Relaxed structures: Im-3m Nb(110) on I-42m Cu2CdGeTe4(001)

15 cells of Nb(110) on 3 of Cu2CdGeTe4(001), with [1-1-5] along [110]; the film is strained by +2.3% and −3.5% in the plane and +1.2% along its normal. The learned potential PET-MAD placed the film on the substrate, for up to three pairs of terminations. DFT then relaxed up to 6 Å on each side of the interface, with the rest of the substrate held and the rest of the film rigid, and the same atoms of each slab alone.

The interface (Cd12Cu24Ge12Nb75Te48), relaxed in r2SCAN+rVV10:
171
Lattice="6.1527 6.1527 0 -12.3054 6.1527 0 0 0 46.08" pbc="T T F"
Te -1.225 1.585 6.737
Te -4.889 4.595 6.738
Te 1.264 4.595 6.738
Cu -9.226 6.184 6.696
Cu -3.073 6.184 6.696
Cu 3.08 6.184 6.696
Te -7.378 7.737 6.737
Te -1.225 7.737 6.737
Te -4.889 10.747 6.738
Cd -3.078 3.067 8.311
Cd -9.231 9.22 8.311
Cd -3.078 9.22 8.311
Ge -6.156 6.15 8.427
Ge -0.003 6.15 8.427
Ge 6.15 6.15 8.427
Te -7.631 4.692 10.035
Te -1.478 4.692 10.035
Te 4.674 4.692 10.035
Te -10.835 7.609 10.037
Te -4.682 7.609 10.037
Te 1.471 7.609 10.037
Cu -6.153 3.076 11.37
Cu 0 3.076 11.37
Cu -9.229 6.153 11.37
Cu -3.076 6.153 11.37
Cu 3.076 6.153 11.37
Cu -6.153 9.229 11.37
Te -1.626 1.626 12.71
Te -4.527 4.527 12.71
Te 1.626 4.527 12.71
Te -7.779 7.779 12.71
Te -1.626 7.779 12.71
Te -4.527 10.679 12.71
Cd 0 0 14.354
Ge -3.076 3.076 14.354
Ge 3.076 3.076 14.354
Cd -6.153 6.153 14.354
Cd 0 6.153 14.354
Ge -3.076 9.229 14.354
Te 1.626 1.626 15.998
Te -7.779 4.527 15.998
Te -1.626 4.527 15.998
Te 4.527 4.527 15.998
Te -4.527 7.779 15.998
Te 1.626 7.779 15.998
Cu -6.153 3.076 17.338
Cu 0 3.076 17.338
Cu -9.229 6.153 17.338
Cu -3.076 6.153 17.338
Cu 3.076 6.153 17.338
Cu -6.153 9.229 17.338
Te -1.45 1.45 18.679
Te -4.702 4.702 18.679
Te 1.45 4.702 18.679
Te -7.603 7.603 18.679
Te -1.45 7.603 18.679
Te -4.702 10.855 18.679
Ge 0 0 20.323
Cd -3.076 3.076 20.323
Cd 3.076 3.076 20.323
Ge -6.153 6.153 20.323
Ge 0 6.153 20.323
Cd -3.076 9.229 20.323
Te 1.45 1.45 21.967
Te -7.603 4.702 21.967
Te -1.45 4.702 21.967
Te 4.702 4.702 21.967
Te -4.702 7.603 21.967
Te 1.45 7.603 21.967
Cu -6.153 3.076 23.307
Cu 0 3.076 23.307
Cu -9.229 6.153 23.307
Cu -3.076 6.153 23.307
Cu 3.076 6.153 23.307
Cu -6.153 9.229 23.307
Te 1.977 4.209 24.511
Te -1.609 7.705 24.503
Te -7.416 7.342 24.648
Te -4.46 4.419 24.699
Te -4.507 10.687 24.762
Te -1.148 1.531 24.996
Ge -3.691 1.908 25.182
Ge -7.838 9.672 25.538
Cd 0.458 6.19 25.673
Ge -2.711 9.354 26.223
Cd -5.081 4.643 27.498
Cd -5.506 11.109 27.466
Te -4.471 7.692 27.603
Te -1.92 4.705 27.825
Te -8.735 6.355 27.824
Cu -1.015 2.189 27.949
Te 1.618 2.98 27.902
Cu -7.638 4.087 28.025
Te 3.332 6.177 28.018
Te -0.282 7.826 28.04
Cu -7.869 9.785 27.976
Nb -5.636 8.619 29.94
Nb -10.035 5.106 30.037
Nb -4.214 6.035 29.979
Nb -8.438 8.103 30.025
Nb -2.69 8.846 29.962
Nb 1 1.374 30.092
Nb -3.053 3.508 30.101
Nb -0.192 3.901 30.07
Nb 2.608 4.379 30.126
Nb -7.046 5.721 30.063
Nb -1.405 6.405 30.12
Nb -6.828 11.016 30.085
Nb -5.854 3.305 30.17
Nb 1.425 6.867 30.177
Nb -1.806 1.143 30.317
Nb 1.87 2.905 32.447
Nb -7.971 4.206 32.393
Nb -2.263 5.028 32.433
Nb -9.185 6.617 32.409
Nb -6.322 7.094 32.393
Nb -3.487 7.512 32.353
Nb -7.569 9.509 32.422
Nb -4.71 9.923 32.401
Nb -3.902 2.151 32.506
Nb -0.987 2.558 32.512
Nb -5.087 4.657 32.451
Nb 0.613 5.425 32.464
Nb 3.497 5.8 32.514
Nb -12.064 6.208 32.479
Nb -0.633 7.924 32.47
Nb -1.826 1.119 34.785
Nb 1.045 1.529 34.785
Nb -5.928 3.17 34.785
Nb -3.057 3.58 34.785
Nb -0.186 3.99 34.785
Nb 2.686 4.4 34.785
Nb -10.03 5.221 34.785
Nb -7.159 5.631 34.785
Nb -4.287 6.041 34.785
Nb -1.416 6.451 34.785
Nb 1.455 6.862 34.785
Nb -8.389 8.092 34.785
Nb -5.518 8.502 34.785
Nb -2.647 8.912 34.785
Nb -6.748 10.963 34.785
Nb -3.876 2.141 37.153
Nb -1.004 2.551 37.153
Nb 1.867 2.961 37.153
Nb -7.977 4.192 37.153
Nb -5.106 4.602 37.153
Nb -2.235 5.012 37.153
Nb 0.636 5.422 37.153
Nb 3.508 5.832 37.153
Nb -12.079 6.243 37.153
Nb -9.208 6.653 37.153
Nb -6.337 7.063 37.153
Nb -3.465 7.473 37.153
Nb -0.594 7.883 37.153
Nb -7.567 9.524 37.153
Nb -4.696 9.934 37.153
Nb -1.829 1.111 39.4
Nb 1.042 1.522 39.4
Nb -5.931 3.162 39.4
Nb -3.06 3.572 39.4
Nb -0.189 3.983 39.4
Nb 2.683 4.393 39.4
Nb -10.033 5.213 39.4
Nb -7.162 5.623 39.4
Nb -4.29 6.034 39.4
Nb -1.419 6.444 39.4
Nb 1.452 6.854 39.4
Nb -8.392 8.084 39.4
Nb -5.521 8.495 39.4
Nb -2.65 8.905 39.4
Nb -6.751 10.956 39.4

The strained slab of Im-3m Nb(110) alone (Nb75), relaxed in r2SCAN+rVV10:
75
Lattice="6.1527 6.1527 0 -12.3054 6.1527 0 0 0 22.4" pbc="T T F"
Nb -1.826 1.098 6.554
Nb 1.045 1.509 6.554
Nb -5.928 3.149 6.554
Nb -3.056 3.559 6.554
Nb -0.185 3.97 6.554
Nb 2.686 4.38 6.554
Nb -10.029 5.2 6.554
Nb -7.158 5.61 6.554
Nb -4.287 6.02 6.554
Nb -1.416 6.431 6.554
Nb 1.456 6.841 6.554
Nb -8.389 8.071 6.554
Nb -5.518 8.482 6.554
Nb -2.646 8.892 6.554
Nb -6.748 10.943 6.554
Nb -3.876 2.124 8.816
Nb -1.004 2.534 8.816
Nb 1.867 2.944 8.816
Nb -7.977 4.175 8.816
Nb -5.106 4.585 8.816
Nb -2.235 4.995 8.816
Nb 0.636 5.406 8.816
Nb 3.508 5.816 8.816
Nb -12.079 6.226 8.816
Nb -9.208 6.636 8.816
Nb -6.337 7.046 8.816
Nb -3.465 7.457 8.816
Nb -0.594 7.867 8.816
Nb -7.567 9.507 8.816
Nb -4.696 9.918 8.816
Nb -1.824 1.099 11.198
Nb 1.047 1.509 11.198
Nb -5.926 3.15 11.198
Nb -3.055 3.56 11.198
Nb -0.183 3.97 11.198
Nb 2.688 4.38 11.198
Nb -10.028 5.201 11.198
Nb -7.156 5.611 11.198
Nb -4.285 6.021 11.198
Nb -1.414 6.431 11.198
Nb 1.457 6.841 11.198
Nb -8.387 8.072 11.198
Nb -5.516 8.482 11.198
Nb -2.645 8.892 11.198
Nb -6.746 10.943 11.198
Nb -3.873 2.121 13.565
Nb -1.002 2.531 13.565
Nb 1.869 2.941 13.565
Nb -7.975 4.171 13.565
Nb -5.104 4.582 13.565
Nb -2.233 4.992 13.565
Nb 0.639 5.402 13.565
Nb 3.51 5.812 13.565
Nb -12.077 6.222 13.565
Nb -9.206 6.633 13.565
Nb -6.334 7.043 13.565
Nb -3.463 7.453 13.565
Nb -0.592 7.863 13.565
Nb -7.565 9.504 13.565
Nb -4.694 9.914 13.565
Nb -1.827 1.091 15.812
Nb 1.044 1.501 15.812
Nb -5.929 3.142 15.812
Nb -3.058 3.552 15.812
Nb -0.186 3.962 15.812
Nb 2.685 4.373 15.812
Nb -10.031 5.193 15.812
Nb -7.159 5.603 15.812
Nb -4.288 6.013 15.812
Nb -1.417 6.423 15.812
Nb 1.454 6.834 15.812
Nb -8.39 8.064 15.812
Nb -5.519 8.474 15.812
Nb -2.647 8.884 15.812
Nb -6.749 10.935 15.812
